Relaxed structures: amorphous SiO2/HfO2 with an oxide layer of 50% Ge and 50% Sn

Each slab has the added oxide between SiO2 below and HfO2 above. Learned potentials melted, quenched and relaxed it. DFT then relaxed only its middle, for up to 12 steps.

A slab (Ge4Hf24O112Si24Sn4), relaxed in r2SCAN:
168
Lattice="10.5 0 0 0 10.5 0 0 0 29" pbc="T T F"
O 0.84 8.941 5.092
O 9.098 7.178 5.334
O 5.346 7.885 5.411
O 3.725 9.862 5.355
O 6.382 10.398 5.545
O 8.989 4.465 5.596
O 1.665 0.791 5.658
O 8.192 1.866 5.751
O 2.261 3.598 5.823
O 4.191 5.452 5.787
O 6.791 5.821 5.811
Si 2.143 9.735 5.796
Si 9.937 8.491 5.871
Si 5.168 9.394 5.978
O 8.937 9.77 5.96
Si 8.383 5.905 6.081
Si 5.375 6.476 6.209
Si 7.77 0.373 6.259
Si 1.586 2.216 6.421
Si 9.028 3.075 6.448
O 0.037 2.566 6.627
Si 2.922 4.879 6.615
O 1.899 6.135 6.854
O 2.336 8.826 7.157
O 10.449 7.977 7.325
Si 1.474 7.513 7.633
O 5.347 9.317 7.607
O 8.534 5.994 7.706
O 2.355 1.893 7.807
O 5.153 6.781 7.806
O 7.542 0.557 7.855
O 8.458 3.424 7.946
O 3.437 4.273 8.045
Si 5.214 8.133 8.722
Si 8.52 4.809 8.816
Si 2.932 2.97 8.86
O 1.725 7.266 9.225
Si 7.405 10.062 9.158
O 6.655 8.587 9.375
O 8.953 9.684 9.404
O 9.912 4.507 9.639
O 4.108 2.293 9.717
O 1.65 3.277 9.782
O 4.143 7.96 9.866
O 7.685 5.572 10.06
O 6.735 0.54 10.246
Si 2.795 7.284 10.45
Si 0.269 3.534 10.593
O 0.707 9.626 10.615
Si 9.653 9.187 10.756
O 2.99 5.782 11.027
O 9.332 7.608 10.999
O 10.043 2.162 11.069
O 2.852 0.534 11.221
Si 3.802 1.858 11.253
Si 8.223 6.443 11.397
O 2.494 8.29 11.697
Si 1.903 9.807 11.668
Si 6.511 0.755 11.825
O 3.228 3.201 11.928
O 0.871 4.401 11.88
Si 2.483 4.612 12.038
O 9.153 10.106 11.987
O 5.112 1.499 12.069
O 7.073 7.253 12.258
O 7.602 1.809 12.387
O 8.88 5.341 12.366
Ge 9.266 1.3 12.492
O 6.418 9.835 12.561
O 1.405 10.187 13.185
Si 6.508 8.397 13.276
O 10.254 2.584 13.569
O 2.825 5.019 13.565
O 4.956 7.992 13.634
Sn 9.541 4.521 13.998
O 9.078 0.596 14.301
O 3.051 1.79 14.271
Ge 2.239 0.269 14.597
O 7.741 3.969 14.56
O 0.267 5.954 14.614
O 7.408 8.607 14.643
Ge 1.962 5.744 14.895
Si 4.057 8.168 14.974
O 2.663 7.317 15.062
O 3.494 9.718 15.126
Ge 10.066 1.817 15.239
O 6.37 1.076 15.707
Sn 3.508 3.023 15.674
O 0.983 0.788 15.769
O 10.196 3.534 15.878
Sn 7.783 10.111 15.864
Sn 7.107 2.887 16.027
O 5.256 3.878 16.072
O 2.312 4.49 16.081
O 5.027 7.82 16.178
O 8.994 1.23 16.639
O 9.093 9.27 17.419
O 3.513 2.106 17.458
O 8.213 3.532 17.577
O 6.569 9.734 17.649
O 1.045 6.011 17.839
O 9.092 6.066 17.786
Hf 10.219 4.302 17.938
O 3.85 5.949 17.88
O 1.124 9.345 17.913
Hf 10.435 0.507 18.02
O 0.697 2.404 18.021
O 6.354 5.973 17.984
O 3.971 9.464 17.989
O 6.108 2.449 18.058
Hf 4.991 7.634 18.132
Hf 5.02 0.678 18.197
Hf 5.126 4.377 18.188
Hf 10.326 7.666 18.199
O 8.845 0.783 19.288
Hf 2.3 2.435 19.345
Hf 7.701 9.491 19.335
Hf 7.706 2.581 19.385
Hf 2.42 5.907 19.352
Hf 7.805 5.967 19.371
Hf 2.52 9.43 19.422
O 3.593 4.045 19.459
O 3.589 0.806 19.641
O 8.892 7.808 19.618
O 8.987 4.211 19.68
O 3.551 7.656 19.654
O 6.353 7.858 19.748
O 1.066 0.633 19.808
O 6.311 0.623 19.835
O 1.098 4.229 19.76
O 6.376 4.245 19.849
O 1.052 7.665 19.845
O 2.222 2.464 21.495
O 7.471 2.475 21.486
O 2.224 5.97 21.493
O 7.474 5.961 21.486
O 2.22 9.466 21.494
O 7.468 9.463 21.485
O 4.944 2.468 21.681
O 10.196 2.469 21.681
O 4.947 5.967 21.679
O 10.199 5.969 21.686
O 4.943 9.468 21.682
O 10.194 9.468 21.68
Hf 0.813 0.718 21.977
Hf 6.06 0.718 21.969
Hf 0.816 4.218 21.977
Hf 6.067 4.218 21.972
Hf 0.815 7.719 21.979
Hf 6.063 7.718 21.968
Hf 3.482 2.466 23.077
Hf 8.729 2.467 23.07
Hf 3.484 5.966 23.075
Hf 8.728 5.965 23.072
Hf 3.478 9.466 23.077
Hf 8.727 9.466 23.069
O 2.187 0.716 23.448
O 7.437 0.719 23.434
O 2.193 4.219 23.447
O 7.44 4.22 23.447
O 2.19 7.719 23.45
O 7.438 7.715 23.438
O 4.63 0.717 23.501
O 9.877 0.717 23.498
O 4.634 4.217 23.499
O 9.881 4.216 23.5
O 4.632 7.716 23.498
O 9.879 7.719 23.502

A slab (Ge4Hf24O112Si24Sn4), relaxed in r2SCAN:
168
Lattice="10.5 0 0 0 10.5 0 0 0 29" pbc="T T F"
O 9.739 0.756 5.072
O 1.187 9.284 5.201
O 9.006 8.667 5.399
O 8.738 3.546 5.498
O 8.251 6.157 5.483
Si 10.173 9.781 5.658
O 3.973 8.956 5.801
O 6.047 0.08 5.916
O 2.245 6.961 5.858
Si 9.345 2.083 5.982
O 5.645 2.652 6.008
O 3.972 4.904 6.007
O 6.487 8.022 6.069
Si 2.411 8.58 6.073
Si 8.047 7.609 6.196
Si 8.325 4.835 6.42
O 3.032 2.526 6.526
Si 5.438 9.182 6.476
O 0.265 2.458 6.648
Si 4.377 3.445 6.639
Si 6.451 1.424 6.72
O 8.058 1.578 6.842
Si 2.793 5.747 6.787
Si 1.647 2.975 7.28
O 1.712 4.614 7.258
O 6.914 4.845 7.267
O 10.213 9.863 7.279
O 9.506 5.06 7.533
O 2.159 9.079 7.609
O 8.411 7.379 7.805
O 3.34 6.514 8.099
O 5.422 9.258 8.119
O 4.755 3.789 8.2
O 0.404 7.352 8.202
Si 0.667 8.96 8.223
O 5.941 1.275 8.253
Si 9.608 6.411 8.431
Si 6.05 4.673 8.648
O 1.731 2.239 8.71
Si 5.812 10.436 9.146
O 6.994 3.729 9.533
O 5.511 5.976 9.458
Si 3.953 6.55 9.575
O 0.701 9.46 9.766
O 7.257 10.114 9.833
O 9.566 5.845 9.945
O 3.839 8.048 10.119
O 4.619 0.028 10.241
Si 1.809 2.596 10.302
O 3.092 5.626 10.599
O 3.374 2.898 10.722
O 0.717 3.779 10.704
O 9.54 0.592 10.834
Si 7.219 3.242 11.03
Si 7.994 0.292 11.108
O 1.495 1.211 11.061
Si 9.943 4.761 11.127
Si 4.301 9.2 11.143
Si 0.505 10.436 11.057
O 7.163 1.683 11.306
O 8.618 3.839 11.465
O 5.733 8.767 11.721
O 5.871 3.915 11.838
Si 4.277 3.087 12.056
Si 3.139 5.733 12.233
O 3.292 9.427 12.35
O 10.033 5.553 12.489
O 4.471 6.622 12.53
O 0.756 9.676 12.483
O 8.034 9.928 12.469
O 4.679 1.781 12.829
O 3.507 4.252 12.873
Sn 6.133 5.781 12.976
O 1.904 6.328 12.962
Ge 6.716 9.002 13.111
O 7.269 7.338 13.372
Si 2.091 9.613 13.451
O 2.432 0.524 14.182
Hf 0.399 5.84 14.249
O 5.985 10.049 14.344
O 2.159 8.507 14.628
Hf 4.242 1.015 14.657
O 6.039 4.983 14.691
O 10.211 4.183 15.063
O 10.057 7.341 15.116
O 4.117 2.756 15.425
O 4.989 7.863 15.633
O 2.062 5.806 15.66
O 9.742 1.415 15.854
O 7.49 8.065 15.976
Sn 3.08 7.497 16.082
Sn 6.253 6.331 16.16
Hf 2.982 4.037 16.328
Ge 10.254 3.012 16.359
Sn 6.274 9.599 16.383
O 4.496 0.08 16.523
O 8.135 5.71 16.468
O 1.456 2.922 16.638
Ge 9.106 7.464 16.551
O 4.359 5.635 16.843
O 7.524 0.501 16.951
Ge 9.255 0.304 17.176
O 9.622 9.071 17.322
O 9.502 3.552 17.921
O 2.918 8.292 17.906
O 9.684 6.696 18.056
O 6.433 6.416 18.249
O 3.284 3.82 18.28
O 5.901 9.054 18.256
O 6.503 3.872 18.387
O 10.182 0.95 18.488
Hf 8.221 5.162 18.55
Hf 4.064 10.2 18.601
Hf 4.865 5.022 18.799
O 2.47 0.765 19.046
O 4.942 1.339 19.306
Hf 9.735 2.387 19.753
Hf 2.905 2.484 19.804
Hf 9.879 7.799 19.829
Hf 6.441 7.865 19.812
O 8.041 1.301 19.947
Hf 6.511 2.411 19.867
O 1.025 6.461 19.877
O 4.419 6.557 19.917
Hf 2.569 7.578 19.902
O 8.135 6.497 20.05
O 1.099 3.238 20.224
O 8.255 3.839 20.246
O 1.058 8.969 20.291
O 8.111 8.959 20.259
O 4.452 9.11 20.287
O 4.655 3.713 20.37
O 2.854 2.561 21.945
O 6.342 2.558 21.949
O 9.829 2.56 21.943
O 2.864 7.812 21.938
O 6.354 7.81 21.944
O 9.844 7.811 21.941
O 2.852 5.087 22.142
O 6.348 5.089 22.147
O 9.846 5.086 22.141
O 2.849 10.34 22.132
O 6.348 10.34 22.141
O 9.845 10.338 22.134
Hf 1.097 3.98 22.426
Hf 4.6 3.974 22.434
Hf 8.094 3.974 22.432
Hf 1.098 9.229 22.418
Hf 4.6 9.225 22.422
Hf 8.096 9.225 22.425
Hf 2.846 1.31 23.527
Hf 6.344 1.311 23.534
Hf 9.841 1.312 23.526
Hf 2.855 6.565 23.526
Hf 6.352 6.565 23.533
Hf 9.85 6.563 23.527
O 1.095 0.171 23.944
O 4.591 0.165 23.95
O 1.088 2.61 23.893
O 4.594 2.608 23.911
O 8.087 2.608 23.91
O 1.101 5.424 23.95
O 1.105 7.863 23.89
O 4.605 7.862 23.902
O 8.101 7.861 23.904
O 8.097 0.165 23.952
O 4.599 5.42 23.958
O 8.103 5.418 23.956

A slab (Ge4Hf24O112Si24Sn4), relaxed in r2SCAN:
168
Lattice="10.5 0 0 0 10.5 0 0 0 29" pbc="T T F"
O 0.157 7.94 5.22
O 8.508 2.124 5.252
O 2.84 7.321 5.302
O 8 7.351 5.263
O 0.565 1.267 5.407
O 2.162 9.77 5.416
O 5.884 2.443 5.492
O 5.411 6.386 5.467
O 3.276 1.653 5.623
O 7.429 4.682 5.62
O 9.048 9.944 5.618
Si 1.643 8.293 5.799
Si 9.534 1 5.885
Si 7.337 3.072 5.926
Si 6.974 6.236 5.939
Si 9.2 8.319 5.869
Si 1.981 0.748 6.032
Si 3.934 6.487 6.161
Si 4.66 1.943 6.441
O 3.195 5.057 6.386
O 4.979 0.571 7.257
O 1.437 8.235 7.396
O 9.583 1.3 7.488
O 7.467 2.858 7.534
O 4.41 3.12 7.531
O 7.012 6.582 7.54
O 9.196 7.953 7.472
O 4.149 7.168 7.603
O 1.915 0.639 7.677
Si 3.121 4.091 7.674
O 1.792 3.168 7.806
O 7.395 0.229 8.104
Si 8.22 1.629 8.292
Si 5.835 0.018 8.51
Si 8.152 7.243 8.5
Si 1.863 1.843 8.769
O 5.507 8.974 8.768
Si 4.319 7.911 9.009
Si 1.407 8.051 8.991
O 3.465 4.823 9.103
O 8.604 5.722 9.121
O 1.163 6.467 9.265
O 2.891 8.504 9.45
O 6.093 4.695 9.537
O 3.214 1.885 9.642
O 8.278 2.116 9.826
O 0.236 8.828 9.847
O 5.541 0.848 9.855
O 0.685 1.797 9.855
Si 7.605 4.805 9.917
O 8.172 8.087 9.853
Si 4.632 5.252 10.146
O 4.836 6.857 10.109
O 0.272 4.267 10.461
Si 4.186 1.161 10.721
Si 0.798 5.78 10.701
Si 9.55 8.193 10.795
Si 0.6 2.814 11.135
O 3.477 10.304 11.218
O 8.075 4.189 11.27
O 10.087 6.732 11.283
Si 8.322 2.544 11.422
O 4.576 4.73 11.65
O 2.049 5.75 11.681
O 4.569 2.091 11.958
O 9.805 2.313 11.961
O 1.861 2.85 12.103
O 9.023 8.974 12.096
O 7.242 2.033 12.426
Sn 2.983 4.315 12.763
O 2.519 8.251 12.84
Ge 3.627 9.613 12.821
O 5.377 9.335 12.988
O 7.854 6.603 13.409
Hf 5.655 2.403 13.572
Ge 8.639 8.188 13.642
O 3.353 0.409 13.957
O 1.891 5.278 14.206
O 4.008 3.505 14.312
Sn 1.552 7.379 14.349
O 10.165 7.925 14.403
O 7.528 9.175 14.548
Si 5.979 9.726 14.479
O 6.369 4.254 14.56
O 6.047 0.869 14.69
Ge 7.669 5.463 14.724
O 9.054 4.376 14.762
O 0.976 0.259 15.438
O 4.2 6.364 15.437
O 4.916 9.188 15.546
O 2.453 8.476 15.684
Hf 2.885 10.479 15.844
Ge 1.687 4.719 15.927
O 0.573 3.365 16.049
Si 9.447 3.406 15.987
O 8.991 1.847 16.069
Sn 4.86 4.632 16.082
O 0.822 6.258 16.119
O 7.344 6.248 16.219
O 3.018 4.242 16.887
Hf 4.082 7.723 16.948
Hf 0.277 0.839 17.122
O 2.252 1.515 17.289
O 5.936 3.372 17.298
O 8.83 3.858 17.425
O 0.497 9.388 17.631
O 3.588 9.695 17.644
Hf 7.498 1.971 17.757
Sn 0.493 7.313 17.821
O 5.194 5.813 17.95
O 9.038 7.889 17.883
O 5.794 8.364 17.859
O 6.2 0.656 18.12
Hf 7.229 7.035 18.081
O 2.429 7.451 18.156
O 8.98 0.669 18.352
O 0.036 5.706 18.807
Hf 2.397 2.054 19.241
Hf 5.737 4.307 19.232
O 1 0.543 19.318
Hf 9.4 4.328 19.346
Hf 2.283 9.376 19.266
Hf 9.325 9.45 19.29
Hf 5.349 9.811 19.287
O 7.502 5.533 19.356
O 7.432 2.963 19.577
O 3.674 0.54 19.685
O 0.492 3.079 19.695
O 4.065 3.24 19.717
O 7.472 8.646 19.731
O 0.472 8.318 19.828
O 4.01 8.393 19.883
O 2.245 4.35 21.427
O 5.742 4.357 21.424
O 9.244 4.351 21.422
O 2.246 9.598 21.426
O 5.743 9.606 21.422
O 9.241 9.602 21.423
O 2.243 1.821 21.619
O 5.743 1.829 21.617
O 9.244 1.824 21.619
O 2.243 7.071 21.62
O 5.743 7.079 21.623
O 9.243 7.074 21.613
Hf 0.494 2.938 21.908
Hf 3.992 2.942 21.908
Hf 7.494 2.942 21.905
Hf 0.494 8.188 21.905
Hf 3.992 8.191 21.91
Hf 7.494 8.193 21.906
Hf 2.243 0.352 23.01
Hf 5.743 0.356 23.007
Hf 9.242 0.353 23.008
Hf 2.243 5.602 23.012
Hf 5.742 5.605 23.011
Hf 9.243 5.604 23.006
O 0.493 1.499 23.437
O 3.992 1.501 23.434
O 7.492 1.503 23.432
O 0.493 4.308 23.379
O 3.994 4.309 23.383
O 7.494 4.31 23.379
O 0.49 6.75 23.434
O 3.991 6.751 23.438
O 7.496 6.752 23.433
O 0.491 9.558 23.377
O 3.994 9.559 23.383
O 7.493 9.56 23.381

A slab (Ge4Hf24O112Si24Sn4), relaxed in r2SCAN:
168
Lattice="10.5 0 0 0 10.5 0 0 0 30" pbc="T T F"
O 2.934 7.616 5.431
O 2.021 5.082 5.585
O 2.283 10.496 5.799
O 10.009 3.853 5.95
O 4.697 5.555 5.989
Si 3.159 6.142 6.115
O 1.854 2.555 6.205
O 7.084 4.106 6.205
Si 2.674 8.983 6.313
Si 1.091 3.98 6.383
O 6.705 0.15 6.563
Si 2.622 1.268 6.783
O 4.266 1.364 6.771
Si 8.585 3.684 6.796
O 9.384 10.019 6.76
Si 6.032 5.204 6.879
O 4.204 9.258 6.89
O 8.49 2.088 7.14
O 6.965 6.523 7.133
O 1.292 8.655 7.144
Si 5.177 0.056 7.17
Si 8.154 0.487 7.291
O 9.471 7.399 7.363
Si 10.236 8.835 7.556
O 2.877 6.383 7.702
O 1.141 4.42 7.949
O 8.774 4.814 7.977
Si 8.352 6.4 7.995
O 2.164 1.002 8.343
O 5.543 4.683 8.353
O 5.476 10.496 8.733
Si 2.068 5.465 8.765
O 8.065 0.122 8.869
O 10.206 9.215 9.136
O 3.994 2.785 9.165
Si 5.409 3.487 9.508
O 8.471 6.937 9.502
Si 6.623 0.582 9.671
Si 2.864 1.721 9.674
O 6.483 2.221 9.707
O 3.374 5.394 9.798
O 1.019 6.028 9.909
Si 9.262 8.252 10.124
O 5.6 7.29 10.246
O 1.672 2.632 10.312
Si 4.662 5.904 10.648
O 3.493 0.761 10.762
O 5.517 4.502 10.78
O 7.972 8.809 10.909
O 6.097 10.183 11.034
Si 6.416 8.461 11.136
O 10.273 7.811 11.272
Si 0.385 6.323 11.385
O 9.866 2.714 11.624
Si 0.934 2.333 11.703
O 9.694 5.282 11.696
O 1.039 0.764 12.09
O 4.135 6.247 12.137
O 3.732 8.899 12.154
Sn 4.372 0.252 12.47
Si 9.224 3.946 12.486
O 7.642 3.779 12.591
O 6.075 7.999 12.645
O 5.302 1.991 12.671
O 1.262 6.531 12.764
O 1.645 3.172 12.935
Si 4.452 7.643 12.864
Si 1.345 0.346 13.628
O 0.902 9.318 13.723
O 2.948 0.583 13.941
Sn 6.272 3.163 13.875
O 9.94 3.922 13.959
Ge 0.589 7.623 13.972
O 9.356 7.59 14.199
Si 0.809 3.151 14.362
O 4.151 7.518 14.442
O 5.187 9.928 14.442
O 0.561 1.487 14.557
O 5.963 4.857 14.905
O 7.866 3.183 15.326
Si 5.088 8.522 15.316
O 5.754 1.811 15.499
O 1.291 7.095 15.509
O 1.44 3.929 15.628
O 6.406 7.738 15.725
O 7.964 9.996 15.701
Hf 8.36 8.041 15.804
Hf 4.13 0.648 15.899
Ge 7.241 4.72 16.118
Sn 7.742 1.342 16.166
O 1.628 9.746 16.266
O 2.517 1.771 16.369
O 8.409 5.99 16.518
O 4.291 9.147 16.61
O 9.596 1.682 16.867
Ge 1.149 8.158 16.881
O 9.895 8.549 17.142
Ge 2.212 3.438 17.168
Sn 0.895 0.782 17.252
O 3.994 3.75 17.484
O 6.869 4.399 17.802
O 4.543 0.88 17.858
O 7.223 1.774 18.037
O 1.116 2.498 18.314
O 2.108 7.704 18.281
O 1.954 4.812 18.357
Hf 5.408 2.576 18.608
O 2.149 0.003 18.795
Hf 3.918 5.527 18.82
Hf 8.487 5.644 18.784
O 4.793 7.334 18.848
O 7.609 7.587 18.805
Hf 3.881 9.345 18.758
O 10.021 0.296 18.889
O 9.7 4.076 18.892
Hf 9.089 2.155 18.986
O 10.021 6.976 19.146
Hf 9.243 8.871 19.26
O 5.172 4.356 19.719
O 5.58 9.758 19.725
Hf 1.114 3.923 20.178
Hf 1.251 7.212 20.312
Hf 6.258 7.889 20.342
O 0.428 9.025 20.38
Hf 1.094 0.571 20.454
O 7.992 1.586 20.5
O 5.298 1.998 20.504
O 2.798 5.698 20.455
O 2.454 2.255 20.582
O 7.828 5.109 20.584
O 3.232 8.755 20.597
O 10.404 2.287 20.693
O 7.964 9.45 20.675
O 0.191 5.55 20.993
Hf 6.387 0.479 21.39
O 5.329 6.305 21.515
Hf 6.246 4.215 21.631
O 7.732 7.372 21.874
O 2.192 0.228 22.105
O 5.719 8.919 22.107
O 10.202 0.203 22.229
O 1.827 4.083 22.231
O 2.046 7.343 22.245
Hf 3.403 2.091 22.367
Hf 9.009 1.948 22.52
O 7.119 2.726 22.517
O 4.451 3.91 22.52
Hf 3.346 5.704 22.545
Hf 9.042 5.771 22.485
O 10.088 7.561 22.483
Hf 3.634 9.128 22.554
O 9.697 3.867 22.724
O 4.63 0.552 22.792
O 7.702 0.364 22.888
Hf 8.705 9.071 22.89
O 7.133 5.284 23.265
Hf 6.259 7.148 23.344
O 4.264 7.294 23.605
Hf 1.01 0.301 23.818
Hf 0.834 3.916 23.925
Hf 0.949 7.454 23.944
O 2.222 2.133 24.03
O 10.218 1.951 24.212
O 2.303 9.179 24.184
O 2.215 5.558 24.253
O 10.238 5.742 24.265
O 7.535 8.274 24.295
O 10.276 9.211 24.369

A slab (Ge4Hf24O112Si24Sn4), relaxed in r2SCAN:
168
Lattice="10.5 0 0 0 10.5 0 0 0 29" pbc="T T F"
O 0.076 7.246 5.061
O 2.615 6.814 5.237
O 3.907 4.44 5.641
O 7.717 6.801 5.59
O 5.443 2.107 5.728
O 1.752 9.341 5.703
O 6.523 4.466 5.778
Si 1.427 7.761 5.812
O 3.986 0.092 5.887
O 5.176 6.732 5.879
Si 9.23 7.217 5.99
Si 3.738 6.014 6.069
O 6.92 10.473 6.073
Si 5.208 3.607 6.204
O 9.103 8.836 6.176
Si 6.545 5.991 6.346
Si 5.449 0.635 6.407
Si 2.524 10.424 6.634
Si 8.323 10.082 6.843
O 1.488 1.186 6.86
O 9.348 0.839 7.045
O 9.539 5.99 7.034
O 10.342 3.313 7.074
O 1.266 7.563 7.429
Si 0.108 1.765 7.555
O 3.376 6.123 7.654
O 5.057 3.62 7.821
Si 10.142 4.735 7.855
O 5.37 0.556 8.026
O 6.45 5.825 7.997
O 2.964 9.984 8.153
O 7.96 9.428 8.27
Si 2.001 6.512 8.425
O 1.083 5.178 8.465
Si 5.653 4.68 8.884
Si 4.172 0.146 9.032
O 0.527 1.635 9.119
O 9.271 4.362 9.147
O 4.573 9.136 9.701
Si 7.72 10.21 9.741
O 6.833 3.967 9.755
O 2.446 7.268 9.785
O 8.741 0.969 9.876
O 4.574 4.959 10.04
O 6.39 0.517 10.301
O 3.55 1.008 10.273
Si 8.204 4.646 10.298
Si 10.273 1.05 10.409
O 7.997 6.245 10.519
Si 3.515 8.237 10.562
O 8.183 9.074 10.806
O 0.115 10.025 10.916
O 5.214 2.788 11.545
Si 4.888 4.341 11.525
O 2.728 9.32 11.478
O 4.353 7.358 11.616
Si 5.958 1.317 11.687
O 10.436 2.022 11.676
Si 3.37 0.271 11.789
O 8.527 4.072 11.767
Si 9.485 9.258 11.798
O 5.937 5.489 12.345
O 4.897 0.299 12.356
O 3.662 4.899 12.448
Sn 7.746 6.714 12.385
O 9.722 7.79 12.445
O 7.191 1.59 12.644
Sn 8.913 2.444 12.796
Si 4.456 6.301 12.809
O 2.473 0.929 12.94
O 8.996 10.231 13.033
O 7.069 8.347 13.296
O 8.736 5.884 13.859
Si 7.981 9.433 14.117
O 4.481 6.864 14.252
Ge 9.811 7.174 14.433
O 1.011 7.095 14.638
Ge 2.666 0.889 14.705
O 9.037 2.572 14.731
O 7.161 10.455 15.027
O 4.122 1.758 15.091
O 9.052 8.649 15.069
O 1.25 1.736 15.17
O 2.779 9.876 15.549
O 4.103 4.334 15.799
O 1.049 4.567 15.76
O 6.708 5.856 15.76
O 6.316 2.835 15.936
Sn 7.773 1.532 16.07
Si 4.712 2.865 16.106
Hf 4.749 6.21 16.133
Hf 0.169 2.896 16.247
O 9.662 6.4 16.18
Ge 1.171 6.3 16.279
Ge 8.202 5.467 16.488
O 2.847 6.995 16.453
O 9.545 0.958 16.922
O 8.686 3.847 17.104
Hf 2.865 8.992 17.321
O 4.97 7.976 17.394
O 0.866 8.086 17.406
O 4.217 2.632 17.682
O 7.059 0.773 17.787
O 1.234 2.801 17.954
O 1.272 5.598 18.034
Hf 10.035 9.566 17.958
O 4.482 5.404 18.104
O 7.841 6.021 18.14
O 8.108 8.813 18.128
O 4.34 10.403 18.121
O 1.361 10.456 18.142
Hf 6.143 9.432 18.242
Hf 2.822 4.168 18.382
Hf 8.027 4.26 19.292
O 2.92 7.955 19.255
Hf 1.191 1.464 19.506
Hf 4.487 1.475 19.458
O 6.57 2.815 19.518
O 9.38 2.772 19.535
Hf 4.648 6.746 19.545
Hf 1.196 6.947 19.503
Sn 7.974 1.335 19.566
O 10.042 8.129 19.612
Hf 8.169 7.295 19.65
O 6.212 8.079 19.748
O 9.748 0.227 19.805
O 2.896 2.82 19.828
O 6.253 0.195 20.036
O 2.805 5.499 20.05
O 9.517 5.551 20.05
O 2.83 0.396 20.128
O 6.435 5.513 20.103
O 8.041 1.448 21.685
O 1.044 1.453 21.687
O 4.535 1.453 21.687
O 1.047 6.7 21.668
O 4.531 6.701 21.669
O 8.041 6.695 21.666
O 1.043 4.171 21.88
O 4.543 4.172 21.88
O 8.042 4.166 21.871
O 1.045 9.425 21.87
O 4.541 9.425 21.87
O 8.043 9.421 21.863
Hf 2.793 0.044 22.168
Hf 6.293 0.038 22.162
Hf 9.794 0.038 22.163
Hf 2.792 5.288 22.159
Hf 6.293 5.283 22.154
Hf 9.793 5.282 22.154
Hf 8.043 7.947 23.25
Hf 1.042 2.701 23.274
Hf 4.542 2.702 23.274
Hf 8.043 2.699 23.27
Hf 1.044 7.948 23.255
Hf 4.541 7.95 23.255
O 2.792 1.406 23.65
O 6.293 1.403 23.64
O 9.792 1.401 23.642
O 2.791 6.656 23.633
O 6.291 6.654 23.62
O 9.794 6.651 23.622
O 6.296 3.848 23.692
O 9.789 3.846 23.692
O 2.792 3.85 23.693
O 2.793 9.098 23.686
O 6.295 9.094 23.682
O 9.791 9.091 23.68
